Relaxed structures from a DFT study of Al substituting for Ru at the coincidence interface of RuAl(110) with Ta-terminated WC-type TaN(0001)

They can include metastable forms and reference structures, such as a clean host or a free molecule. Learned potentials proposed many of the starting structures, and made any amorphous part.

A periodic cell (Al73N60Ru71Ta80), relaxed in r2SCAN with the first 64 atoms held:
284
Lattice="5.9655 8.4365 0 -11.931 8.4365 0 0.6049 -0.4314 24.0188" pbc="T T T"
Ru -0.198 3.877 0.05
Ru 2.674 3.873 0.046
Ru -9.371 7.977 0.029
Ru 2.785 8.096 0.05
Ru 5.657 8.091 0.046
Ru -6.388 12.195 0.029
Ru -3.021 3.96 0.136
Ru -6.536 7.944 0.085
Ru -0.039 8.178 0.136
Ru -3.553 12.163 0.085
Al -7.869 5.762 0.229
Al -4.887 9.981 0.229
Al 1.196 1.733 0.281
Al -4.742 5.963 0.293
Al 4.179 5.951 0.281
Al -1.648 6.105 0.28
Al -1.759 10.181 0.293
Al 1.334 10.323 0.28
Al -1.744 1.773 0.514
Al 1.239 5.992 0.514
Al -7.832 10.123 0.498
Al -4.849 14.341 0.498
N -7.121 5.087 20.329
N -4.138 9.305 20.329
N 0.288 2.91 20.411
N 2.993 4.179 20.408
N -2.124 4.574 20.388
N 0.577 5.854 20.417
N -4.454 6.329 20.361
N -9.497 6.762 20.38
N 3.271 7.128 20.411
N -1.829 7.568 20.38
N -6.803 8.029 20.374
N 5.976 8.397 20.408
N 0.858 8.792 20.388
N -9.223 9.69 20.395
N 3.56 10.072 20.417
N -1.472 10.547 20.361
N -6.514 10.981 20.38
N 1.154 11.786 20.38
N -3.82 12.247 20.374
N -6.24 13.908 20.395
Ta -5.48 4.962 21.841
Ta -7.744 6.663 21.811
Ta -5.074 7.925 21.828
Ta -2.498 9.18 21.841
Ta -4.761 10.881 21.811
Ta -2.091 12.143 21.828
Ta -0.699 1.495 21.908
Ta 2.005 2.802 21.868
Ta -3.192 3.158 21.86
Ta -0.463 4.375 21.855
Ta 2.284 5.713 21.908
Ta -2.798 6.119 21.855
Ta 4.987 7.02 21.868
Ta -0.21 7.376 21.86
Ta -10.173 8.265 21.854
Ta 2.52 8.593 21.855
Ta -7.499 9.578 21.879
Ta 0.185 10.337 21.855
Ta -7.19 12.484 21.854
Ta -4.517 13.796 21.879
Ru -2.602 7.623 24.012
Ru 0.381 11.841 24.012
Al -4.737 3.886 2.291
Ru -6.281 5.937 2.279
Ru -3.242 5.978 2.316
Al -10.759 8.023 2.33
Al -4.774 8.028 2.268
Al -1.756 8.105 2.289
Ru -6.265 10.122 2.332
Ru -3.299 10.155 2.28
Ru -0.259 10.197 2.317
Al -7.774 12.241 2.33
Al -1.794 12.246 2.268
Ru -3.284 14.339 2.331
Ru -0.246 1.746 2.411
Al -1.721 3.868 2.392
Al 1.208 3.885 2.359
Ru -0.288 5.995 2.385
Ru 2.739 5.965 2.409
Al -7.821 8.035 2.357
Al 1.265 8.087 2.39
Al 4.191 8.104 2.359
Ru -9.31 10.17 2.389
Ru 2.694 10.213 2.385
Al -4.836 12.253 2.359
Ru -6.327 14.388 2.389
Al -7.766 5.939 4.426
Al -4.759 5.954 4.425
Ru -6.257 8.044 4.402
Ru -9.27 8.057 4.43
Ru -3.27 8.068 4.411
Al -4.774 10.157 4.441
Al -1.779 10.17 4.432
Ru -6.283 12.274 4.431
Ru -3.274 12.259 4.407
Ru -0.287 12.282 4.411
Al -1.774 1.758 4.517
Al 1.186 1.753 4.537
Ru -3.268 3.858 4.458
Ru -0.291 3.872 4.486
Ru 2.693 3.852 4.458
Al -1.787 5.974 4.497
Al 1.217 5.976 4.504
Al 4.172 5.971 4.535
Ru -0.284 8.078 4.451
Ru 2.695 8.094 4.486
Ru 5.674 8.072 4.461
Al -7.754 10.159 4.457
Al 1.197 10.192 4.503
Al -4.771 14.376 4.456
Ru -6.295 5.935 6.508
Al -4.78 8.047 6.515
Al -7.763 8.061 6.475
Ru -3.292 10.149 6.543
Al -4.773 12.274 6.482
Al -1.799 12.259 6.52
Ru -0.299 1.772 6.629
Al -4.762 3.849 6.556
Al -1.797 3.874 6.629
Al 1.204 3.87 6.571
Ru -3.28 5.959 6.587
Ru -0.272 5.974 6.601
Ru 2.691 5.988 6.621
Al -10.725 8.087 6.554
Al -1.771 8.057 6.554
Al 1.194 8.089 6.616
Al 4.182 8.094 6.573
Ru -9.221 10.192 6.575
Ru -6.264 10.167 6.558
Ru -0.3 10.169 6.591
Ru 2.694 10.205 6.631
Al -7.74 12.304 6.552
Ru -6.237 14.411 6.577
Ru -3.282 14.383 6.555
Al -4.913 5.959 8.543
Ru -9.188 8.07 8.627
Ru -6.337 8.065 8.603
Al -1.875 10.14 8.633
Ru -6.199 12.289 8.629
Ru -3.342 12.276 8.617
Al 1.272 1.766 8.663
Ru -0.256 3.885 8.737
Ru 2.703 3.894 8.667
Al -7.769 5.914 8.655
Al -1.719 5.938 8.701
Al 1.235 6.014 8.749
Al 4.259 5.987 8.663
Ru -3.287 7.982 8.691
Ru 2.728 8.114 8.734
Ru 5.676 8.121 8.673
Al -4.779 10.137 8.662
Al -7.735 10.224 8.682
Al 1.198 10.159 8.742
Ru -0.311 12.231 8.662
Al -4.747 14.439 8.681
Al -1.78 1.821 8.769
Ru -0.322 8.07 8.772
Ru -3.336 3.94 8.852
Al -10.68 8.112 10.528
Al -4.912 8.1 10.495
Al -1.876 12.236 10.509
Al -7.697 12.341 10.527
Al -7.746 8.076 10.747
Al -4.74 12.281 10.747
Al -5.02 3.551 10.822
Al -1.693 3.887 10.779
Al 1.366 3.995 10.775
Al -3.696 5.761 10.834
Al -1.901 7.819 10.822
Al 1.251 8.118 10.76
Al 4.321 8.241 10.778
Ru -0.029 1.862 10.919
Ru -6.324 5.882 10.942
Ru 2.968 6.091 10.916
Ru -0.619 10.032 10.927
Ru -0.093 5.976 11.046
Ru -3.401 10.059 10.982
Ru -9.138 10.213 10.994
Ru -6.274 10.235 10.987
Ru -6.133 14.432 10.994
Ru -3.259 14.42 10.967
Ru 2.766 10.22 11.053
Ta -5.118 7.87 13.145
Ta -2.143 12.105 13.149
Ta -7.26 12.472 13.15
Ta -0.793 1.469 13.216
Ta 1.922 2.692 13.215
Ta -3.073 3.244 13.222
Ta -0.416 4.418 13.219
Ta -5.371 4.987 13.217
Ta 2.175 5.689 13.202
Ta -2.667 6.193 13.248
Ta -7.789 6.595 13.179
Ta 4.908 6.907 13.207
Ta -0.11 7.474 13.213
Ta -10.243 8.253 13.152
Ta 2.574 8.633 13.213
Ta -2.389 9.17 13.216
Ta -7.545 9.556 13.181
Ta 0.288 10.415 13.205
Ta -4.805 10.814 13.182
Ta -4.551 13.774 13.179
N 2.965 4.168 14.65
N -7.112 5.069 14.643
N -6.835 8.012 14.638
N -4.129 9.292 14.641
N -1.436 10.55 14.65
N -6.549 10.936 14.639
N -3.854 12.227 14.642
N -6.27 13.884 14.647
N -3.564 15.155 14.638
N 0.264 2.877 14.689
N -4.734 3.378 14.7
N -2.061 4.614 14.705
N 0.561 5.866 14.685
N -4.42 6.333 14.662
N 3.247 7.099 14.681
N -1.753 7.599 14.706
N 5.95 8.384 14.654
N 0.915 8.838 14.696
N -9.253 9.666 14.651
N 3.542 10.083 14.69
Ta -0.704 1.498 16.103
Ta 1.982 2.773 16.09
Ta -3.072 3.21 16.107
Ta -0.397 4.458 16.108
Ta -5.443 4.919 16.084
Ta 2.278 5.717 16.098
Ta -2.763 6.176 16.096
Ta -7.836 6.604 16.063
Ta 4.965 6.991 16.087
Ta -0.088 7.429 16.104
Ta -5.144 7.876 16.055
Ta -10.241 8.262 16.064
Ta 2.584 8.675 16.103
Ta -2.462 9.138 16.084
Ta -7.547 9.544 16.071
Ta 0.221 10.396 16.092
Ta -4.853 10.823 16.064
Ta -2.161 12.094 16.053
Ta -7.259 12.481 16.062
Ta -4.564 13.761 16.07
N 0.295 2.908 17.545
N 2.987 4.184 17.533
N -2.084 4.611 17.542
N -7.14 5.058 17.503
N 0.599 5.865 17.545
N -4.457 6.325 17.516
N 3.278 7.126 17.542
N -1.781 7.575 17.532
N -6.837 8.015 17.505
N 5.97 8.401 17.534
N 0.898 8.828 17.539
N -4.159 9.277 17.503
N -9.236 9.675 17.523
N 3.58 10.083 17.546
N -1.475 10.544 17.513
N -6.551 10.954 17.511
N 1.202 11.793 17.531
N -3.855 12.233 17.505
N -6.253 13.893 17.521
N -3.568 15.172 17.511
Ta -7.831 6.614 18.939
Ta -5.145 7.88 18.942
Ta -4.848 10.833 18.939
Ta -2.162 12.097 18.942
Ta -0.701 1.504 18.998
Ta 1.993 2.78 18.977
Ta -3.089 3.193 18.979
Ta -0.405 4.458 18.985
Ta -5.451 4.917 18.953
Ta 2.282 5.723 18.997
Ta -2.78 6.161 18.968
Ta 4.975 6.998 18.976
Ta -0.106 7.411 18.978
Ta -10.228 8.282 18.965
Ta 2.578 8.676 18.984
Ta -2.469 9.136 18.953
Ta -7.534 9.561 18.968
Ta 0.203 10.379 18.966
Ta -7.245 12.5 18.964
Ta -4.551 13.779 18.968

A periodic cell (Al73N60Ru71Ta80), relaxed in r2SCAN with the first 64 atoms held:
284
Lattice="5.9655 8.4365 0 -11.931 8.4365 0 0.6049 -0.4314 24.0188" pbc="T T T"
Ru -0.198 3.877 0.05
Ru 2.674 3.873 0.046
Ru -9.371 7.977 0.029
Ru 2.785 8.096 0.05
Ru 5.657 8.091 0.046
Ru -6.388 12.195 0.029
Ru -3.021 3.96 0.136
Ru -6.536 7.944 0.085
Ru -0.039 8.178 0.136
Ru -3.553 12.163 0.085
Al -7.869 5.762 0.229
Al -4.887 9.981 0.229
Al 1.196 1.733 0.281
Al -4.742 5.963 0.293
Al 4.179 5.951 0.281
Al -1.648 6.105 0.28
Al -1.759 10.181 0.293
Al 1.334 10.323 0.28
Al -1.744 1.773 0.514
Al 1.239 5.992 0.514
Al -7.832 10.123 0.498
Al -4.849 14.341 0.498
N -7.121 5.087 20.329
N -4.138 9.305 20.329
N 0.288 2.91 20.411
N 2.993 4.179 20.408
N -2.124 4.574 20.388
N 0.577 5.854 20.417
N -4.454 6.329 20.361
N -9.497 6.762 20.38
N 3.271 7.128 20.411
N -1.829 7.568 20.38
N -6.803 8.029 20.374
N 5.976 8.397 20.408
N 0.858 8.792 20.388
N -9.223 9.69 20.395
N 3.56 10.072 20.417
N -1.472 10.547 20.361
N -6.514 10.981 20.38
N 1.154 11.786 20.38
N -3.82 12.247 20.374
N -6.24 13.908 20.395
Ta -5.48 4.962 21.841
Ta -7.744 6.663 21.811
Ta -5.074 7.925 21.828
Ta -2.498 9.18 21.841
Ta -4.761 10.881 21.811
Ta -2.091 12.143 21.828
Ta -0.699 1.495 21.908
Ta 2.005 2.802 21.868
Ta -3.192 3.158 21.86
Ta -0.463 4.375 21.855
Ta 2.284 5.713 21.908
Ta -2.798 6.119 21.855
Ta 4.987 7.02 21.868
Ta -0.21 7.376 21.86
Ta -10.173 8.265 21.854
Ta 2.52 8.593 21.855
Ta -7.499 9.578 21.879
Ta 0.185 10.337 21.855
Ta -7.19 12.484 21.854
Ta -4.517 13.796 21.879
Ru -2.602 7.623 24.012
Ru 0.381 11.841 24.012
Al -4.738 3.879 2.286
Al 1.214 3.878 2.343
Ru -6.282 5.929 2.283
Ru -3.246 5.976 2.319
Al -10.758 8.018 2.337
Al -4.781 8.022 2.268
Al -1.752 8.1 2.288
Ru -6.261 10.117 2.334
Ru -3.297 10.147 2.281
Ru -0.26 10.194 2.321
Al -7.778 12.235 2.323
Al -4.814 12.247 2.337
Al -1.795 12.242 2.265
Ru -3.279 14.342 2.337
Ru -0.247 1.738 2.408
Al -1.742 3.862 2.363
Ru -0.291 5.988 2.382
Ru 2.739 5.961 2.41
Al -7.815 8.032 2.361
Al 1.26 8.078 2.391
Al 4.194 8.095 2.36
Ru -9.308 10.158 2.389
Ru 2.692 10.198 2.387
Ru -6.325 14.38 2.39
Ru 2.689 3.84 4.447
Ru -3.277 3.85 4.45
Ru -0.328 3.855 4.421
Al -4.769 5.944 4.435
Ru -9.256 8.05 4.44
Ru -6.258 8.037 4.415
Ru -3.273 8.052 4.405
Al -4.763 10.144 4.446
Al -1.784 10.158 4.434
Ru -6.244 12.264 4.383
Ru -3.262 12.254 4.407
Ru -0.289 12.269 4.409
Al -1.786 1.732 4.513
Al 1.19 1.735 4.539
Al -7.75 5.932 4.451
Al -1.79 5.966 4.503
Al 1.203 5.955 4.513
Al 4.171 5.954 4.546
Ru -0.284 8.068 4.454
Ru 2.689 8.065 4.488
Ru 5.673 8.056 4.465
Al -7.75 10.155 4.465
Al 1.201 10.175 4.507
Al -4.762 14.375 4.465
Al 1.084 3.842 6.41
Al -7.64 12.28 6.404
Al -4.763 8.036 6.523
Al -1.791 8.046 6.544
Al -7.759 8.059 6.505
Ru -3.284 10.147 6.55
Al -4.766 12.263 6.479
Al -1.79 12.257 6.534
Ru -0.306 1.739 6.617
Al -4.77 3.822 6.553
Al -1.783 3.849 6.592
Ru -6.268 5.927 6.552
Ru -3.287 5.93 6.591
Ru -0.292 5.965 6.624
Al 4.17 8.048 6.574
Al -10.713 8.076 6.556
Al 1.201 8.057 6.614
Ru -6.254 10.149 6.564
Ru -0.302 10.152 6.587
Ru 2.695 10.171 6.63
Ru -6.234 14.389 6.586
Ru -3.273 14.375 6.565
Ru 2.675 5.861 6.711
Ru -9.222 10.263 6.653
Al 2.658 3.868 8.471
Al -4.826 5.901 8.647
Ru -6.295 8.007 8.626
Al -1.873 10.154 8.641
Ru -6.305 12.265 8.617
Ru -3.361 12.262 8.634
Al 1.211 1.653 8.669
Ru -3.279 3.831 8.742
Ru -0.129 3.872 8.714
Al -7.768 5.895 8.672
Al -1.777 5.917 8.746
Al 4.295 6.044 8.685
Ru -3.277 8 8.669
Ru -9.191 8.052 8.651
Ru -0.342 8.094 8.747
Ru 2.719 8.089 8.739
Ru 5.68 8.09 8.675
Al -7.671 10.093 8.699
Al -4.783 10.116 8.671
Al 1.193 10.147 8.746
Ru -0.301 12.221 8.678
Al -4.751 14.407 8.688
Al -1.746 1.781 8.764
Al 1.145 6.1 8.784
Al -4.829 8.003 10.518
Al -10.701 8.071 10.548
Al -1.874 12.236 10.515
Al -7.718 12.308 10.565
Al -1.73 3.855 10.728
Al -7.722 8.039 10.745
Al -4.783 12.275 10.734
Al -4.879 3.647 10.787
Al 1.315 3.997 10.83
Al -1.908 7.87 10.792
Al 1.203 8.106 10.751
Al 4.316 8.211 10.775
Ru -0.028 1.847 10.914
Ru -3.543 5.829 10.93
Ru 2.918 6.057 10.906
Ru -0.588 10.069 10.935
Ru -6.381 5.851 10.99
Ru -0.216 5.951 11.033
Ru -3.412 10.085 10.991
Ru -9.138 10.189 10.98
Ru -6.275 10.189 10.969
Ru 2.773 10.166 11.044
Ru -6.187 14.403 10.976
Ru -3.29 14.412 10.98
Ta -0.797 1.469 13.217
Ta 1.927 2.694 13.22
Ta -3.086 3.267 13.208
Ta -0.41 4.428 13.214
Ta -5.353 4.971 13.222
Ta 2.184 5.696 13.216
Ta -2.683 6.229 13.21
Ta -7.787 6.586 13.183
Ta 4.914 6.913 13.212
Ta -0.108 7.484 13.214
Ta -5.111 7.898 13.152
Ta -10.249 8.254 13.161
Ta 2.571 8.655 13.213
Ta -2.373 9.193 13.224
Ta -7.541 9.56 13.178
Ta 0.301 10.444 13.208
Ta -4.803 10.805 13.182
Ta -2.124 12.115 13.152
Ta -7.264 12.472 13.163
Ta -4.561 13.781 13.178
N -7.106 5.081 14.649
N -6.834 8.014 14.639
N -4.125 9.301 14.649
N -6.55 10.939 14.64
N -3.851 12.233 14.638
N -3.567 15.157 14.64
N 0.263 2.884 14.683
N -4.733 3.392 14.71
N 2.962 4.171 14.658
N -2.068 4.631 14.694
N 0.557 5.871 14.686
N -4.414 6.342 14.655
N 3.246 7.103 14.682
N -1.751 7.611 14.712
N 5.947 8.39 14.658
N 0.916 8.85 14.695
N -9.255 9.668 14.652
N 3.541 10.09 14.685
N -1.43 10.56 14.656
N -6.273 13.886 14.651
Ta -0.705 1.503 16.102
Ta 1.981 2.776 16.092
Ta -3.07 3.218 16.102
Ta -0.399 4.463 16.104
Ta -5.442 4.927 16.087
Ta 2.277 5.722 16.102
Ta -2.761 6.185 16.095
Ta -7.835 6.609 16.066
Ta 4.963 6.994 16.09
Ta -0.087 7.436 16.104
Ta -5.143 7.882 16.056
Ta -10.242 8.265 16.067
Ta 2.585 8.681 16.104
Ta -2.46 9.146 16.088
Ta -7.547 9.546 16.071
Ta 0.222 10.403 16.095
Ta -4.853 10.828 16.065
Ta -2.16 12.1 16.056
Ta -7.26 12.484 16.067
Ta -4.564 13.764 16.071
N 0.294 2.911 17.544
N 2.986 4.186 17.535
N -2.083 4.614 17.539
N -7.141 5.062 17.505
N 0.598 5.869 17.544
N -4.456 6.33 17.516
N 3.277 7.129 17.543
N -1.779 7.58 17.532
N -6.838 8.018 17.506
N 5.969 8.404 17.535
N 0.899 8.832 17.539
N -4.158 9.28 17.505
N -9.236 9.677 17.523
N 3.58 10.087 17.544
N -1.474 10.548 17.516
N -6.551 10.956 17.512
N 1.204 11.798 17.532
N -3.855 12.236 17.506
N -6.254 13.895 17.523
N -3.569 15.174 17.512
Ta -7.831 6.616 18.94
Ta -5.145 7.881 18.943
Ta -4.848 10.835 18.94
Ta -2.162 12.1 18.943
Ta -0.701 1.506 18.997
Ta 1.992 2.782 18.978
Ta -3.088 3.195 18.978
Ta -0.405 4.46 18.984
Ta -5.451 4.92 18.954
Ta 2.282 5.724 18.997
Ta -2.779 6.163 18.967
Ta 4.975 7 18.977
Ta -0.105 7.413 18.978
Ta -10.228 8.283 18.965
Ta 2.578 8.678 18.984
Ta -2.468 9.138 18.954
Ta -7.534 9.562 18.969
Ta 0.203 10.381 18.967
Ta -7.245 12.502 18.965
Ta -4.551 13.78 18.969

A periodic cell (Al73N60Ru71Ta80), relaxed in r2SCAN with the first 64 atoms held:
284
Lattice="5.9655 8.4365 0 -11.931 8.4365 0 0.6049 -0.4314 24.0188" pbc="T T T"
Ru -0.198 3.877 0.05
Ru 2.674 3.873 0.046
Ru -9.371 7.977 0.029
Ru 2.785 8.096 0.05
Ru 5.657 8.091 0.046
Ru -6.388 12.195 0.029
Ru -3.021 3.96 0.136
Ru -6.536 7.944 0.085
Ru -0.039 8.178 0.136
Ru -3.553 12.163 0.085
Al -7.869 5.762 0.229
Al -4.887 9.981 0.229
Al 1.196 1.733 0.281
Al -4.742 5.963 0.293
Al 4.179 5.951 0.281
Al -1.648 6.105 0.28
Al -1.759 10.181 0.293
Al 1.334 10.323 0.28
Al -1.744 1.773 0.514
Al 1.239 5.992 0.514
Al -7.832 10.123 0.498
Al -4.849 14.341 0.498
N -7.121 5.087 20.329
N -4.138 9.305 20.329
N 0.288 2.91 20.411
N 2.993 4.179 20.408
N -2.124 4.574 20.388
N 0.577 5.854 20.417
N -4.454 6.329 20.361
N -9.497 6.762 20.38
N 3.271 7.128 20.411
N -1.829 7.568 20.38
N -6.803 8.029 20.374
N 5.976 8.397 20.408
N 0.858 8.792 20.388
N -9.223 9.69 20.395
N 3.56 10.072 20.417
N -1.472 10.547 20.361
N -6.514 10.981 20.38
N 1.154 11.786 20.38
N -3.82 12.247 20.374
N -6.24 13.908 20.395
Ta -5.48 4.962 21.841
Ta -7.744 6.663 21.811
Ta -5.074 7.925 21.828
Ta -2.498 9.18 21.841
Ta -4.761 10.881 21.811
Ta -2.091 12.143 21.828
Ta -0.699 1.495 21.908
Ta 2.005 2.802 21.868
Ta -3.192 3.158 21.86
Ta -0.463 4.375 21.855
Ta 2.284 5.713 21.908
Ta -2.798 6.119 21.855
Ta 4.987 7.02 21.868
Ta -0.21 7.376 21.86
Ta -10.173 8.265 21.854
Ta 2.52 8.593 21.855
Ta -7.499 9.578 21.879
Ta 0.185 10.337 21.855
Ta -7.19 12.484 21.854
Ta -4.517 13.796 21.879
Ru -2.602 7.623 24.012
Ru 0.381 11.841 24.012
Al -4.737 3.882 2.288
Ru -6.281 5.931 2.28
Ru -3.24 5.973 2.316
Al -10.755 8.017 2.334
Al -4.775 8.022 2.268
Al -1.753 8.1 2.286
Ru -6.262 10.116 2.329
Ru -3.297 10.151 2.276
Ru -0.254 10.192 2.315
Al -7.77 12.235 2.333
Al -1.789 12.241 2.268
Ru -3.278 14.334 2.333
Ru -0.246 1.736 2.405
Al -1.718 3.862 2.387
Al 1.212 3.878 2.355
Ru -0.286 5.989 2.383
Ru 2.741 5.956 2.409
Al -7.815 8.029 2.36
Al 1.268 8.079 2.388
Al 4.195 8.096 2.357
Ru -9.307 10.162 2.386
Ru 2.696 10.207 2.384
Al -4.833 12.249 2.36
Ru -6.324 14.382 2.389
Al -7.751 5.93 4.446
Al -4.759 5.944 4.429
Ru -9.26 8.043 4.432
Ru -6.25 8.031 4.408
Ru -3.264 8.052 4.405
Ru -0.279 8.067 4.447
Al -7.747 10.148 4.445
Al -4.765 10.146 4.431
Al -1.768 10.163 4.41
Ru -6.274 12.265 4.434
Ru -3.267 12.253 4.408
Ru -0.281 12.275 4.411
Al -1.771 1.743 4.508
Al 1.181 1.736 4.516
Ru -3.265 3.849 4.451
Ru 2.695 3.841 4.456
Ru -0.287 3.86 4.475
Al -1.78 5.96 4.498
Al 1.214 5.962 4.51
Al 4.176 5.954 4.538
Ru 2.699 8.076 4.481
Ru 5.676 8.054 4.463
Al 1.204 10.179 4.498
Al -4.763 14.365 4.46
Ru -6.259 5.927 6.545
Al -7.755 8.044 6.487
Al -4.762 8.035 6.518
Al -1.774 8.037 6.54
Ru -6.254 10.146 6.538
Ru -3.255 10.142 6.511
Ru -9.236 10.179 6.541
Al -4.765 12.254 6.493
Al -1.779 12.261 6.524
Ru -0.293 1.744 6.612
Al -4.761 3.824 6.55
Al -1.78 3.848 6.604
Al 1.199 3.856 6.559
Ru -3.276 5.932 6.587
Ru -0.282 5.958 6.617
Ru 2.69 5.966 6.622
Al -10.714 8.062 6.556
Al 1.2 8.068 6.606
Al 4.188 8.066 6.574
Ru -0.295 10.154 6.58
Ru 2.702 10.174 6.619
Al -7.727 12.285 6.555
Ru -6.23 14.386 6.582
Ru -3.273 14.367 6.564
Al -4.722 10.094 8.549
Al 1.284 1.745 8.644
Al -4.83 5.897 8.635
Ru -9.171 8.06 8.646
Ru -6.315 8.061 8.644
Al -1.858 10.137 8.626
Al -7.774 10.205 8.566
Ru -3.331 12.251 8.626
Ru -3.292 3.813 8.744
Ru -0.246 3.861 8.724
Ru 2.698 3.882 8.659
Al -7.754 5.9 8.664
Al -1.779 5.903 8.739
Al 4.259 5.975 8.656
Ru -3.269 7.995 8.659
Ru -0.324 8.059 8.743
Ru 2.724 8.098 8.734
Ru 5.693 8.094 8.674
Al 1.185 10.132 8.74
Ru -6.189 12.219 8.684
Ru -0.296 12.214 8.671
Al -4.743 14.411 8.686
Al -1.741 1.772 8.755
Al 1.213 6.006 8.754
Al -4.789 7.889 10.499
Al -10.677 8.09 10.536
Al -1.855 12.241 10.51
Al -7.759 12.436 10.526
Al -1.732 3.836 10.737
Al 1.192 8.11 10.742
Al -4.895 3.628 10.786
Al 1.349 4.024 10.768
Al -1.906 7.844 10.787
Al -7.764 8 10.764
Al 4.356 8.229 10.775
Al -6.234 10.2 10.839
Al -4.673 12.351 10.762
Ru 0.051 1.858 10.925
Ru -3.522 5.784 10.93
Ru 2.927 6.137 10.925
Ru -0.654 10.056 10.935
Ru -6.373 5.858 10.98
Ru -0.225 5.945 11.04
Ru -3.555 10.061 10.987
Ru -8.976 10.222 10.989
Ru 2.783 10.163 11.036
Ru -6.162 14.402 10.993
Ru -3.273 14.428 10.981
Ta -2.139 12.125 13.141
Ta -0.792 1.469 13.205
Ta 1.931 2.711 13.211
Ta -3.093 3.263 13.205
Ta -0.409 4.425 13.206
Ta -5.355 4.964 13.217
Ta 2.165 5.698 13.216
Ta -2.683 6.225 13.208
Ta -7.777 6.588 13.192
Ta 4.899 6.915 13.215
Ta -0.114 7.49 13.21
Ta -5.121 7.902 13.154
Ta -10.238 8.263 13.156
Ta 2.569 8.646 13.202
Ta -2.392 9.19 13.214
Ta -7.551 9.572 13.223
Ta 0.287 10.436 13.202
Ta -4.838 10.818 13.228
Ta -7.277 12.458 13.161
Ta -4.566 13.778 13.188
N -7.109 5.076 14.648
N -4.42 6.345 14.65
N -6.836 8.013 14.649
N -1.441 10.556 14.648
N -3.858 12.229 14.646
N -3.567 15.158 14.639
N 0.266 2.883 14.678
N -4.738 3.388 14.703
N 2.956 4.172 14.655
N -2.07 4.629 14.688
N 0.552 5.874 14.688
N 3.239 7.102 14.679
N -1.758 7.615 14.706
N 5.947 8.39 14.65
N 0.911 8.849 14.689
N -4.137 9.296 14.655
N -9.251 9.666 14.655
N 3.541 10.088 14.678
N -6.556 10.947 14.672
N -6.277 13.893 14.652
Ta -0.707 1.503 16.097
Ta 1.979 2.775 16.091
Ta -3.072 3.216 16.098
Ta -0.402 4.463 16.1
Ta -5.445 4.925 16.084
Ta 2.272 5.723 16.101
Ta -2.764 6.185 16.091
Ta -7.838 6.607 16.069
Ta 4.961 6.996 16.089
Ta -0.092 7.437 16.101
Ta -5.146 7.88 16.061
Ta -10.244 8.265 16.066
Ta 2.581 8.682 16.099
Ta -2.464 9.146 16.085
Ta -7.548 9.546 16.086
Ta 0.218 10.401 16.09
Ta -4.857 10.828 16.081
Ta -2.162 12.099 16.055
Ta -7.264 12.487 16.072
Ta -4.567 13.766 16.075
N 0.292 2.911 17.541
N 2.983 4.188 17.535
N -2.086 4.613 17.536
N -7.142 5.06 17.504
N 0.594 5.869 17.543
N -4.458 6.329 17.515
N 3.275 7.131 17.541
N -1.782 7.58 17.53
N -6.84 8.017 17.512
N 5.967 8.405 17.533
N 0.897 8.832 17.536
N -4.159 9.279 17.508
N -9.24 9.677 17.526
N 3.579 10.087 17.541
N -1.476 10.548 17.513
N -6.554 10.958 17.521
N 1.202 11.797 17.529
N -3.856 12.237 17.51
N -6.256 13.897 17.524
N -3.571 15.175 17.513
Ta -7.832 6.616 18.942
Ta -5.145 7.881 18.945
Ta -4.849 10.835 18.945
Ta -2.162 12.099 18.943
Ta -0.702 1.506 18.996
Ta 1.99 2.782 18.978
Ta -3.089 3.194 18.976
Ta -0.406 4.46 18.982
Ta -5.451 4.919 18.953
Ta 2.28 5.725 18.997
Ta -2.78 6.162 18.965
Ta 4.973 7.001 18.977
Ta -0.107 7.413 18.977
Ta -10.23 8.283 18.966
Ta 2.576 8.679 18.982
Ta -2.469 9.137 18.954
Ta -7.536 9.562 18.974
Ta 0.202 10.381 18.965
Ta -7.247 12.503 18.968
Ta -4.553 13.781 18.97
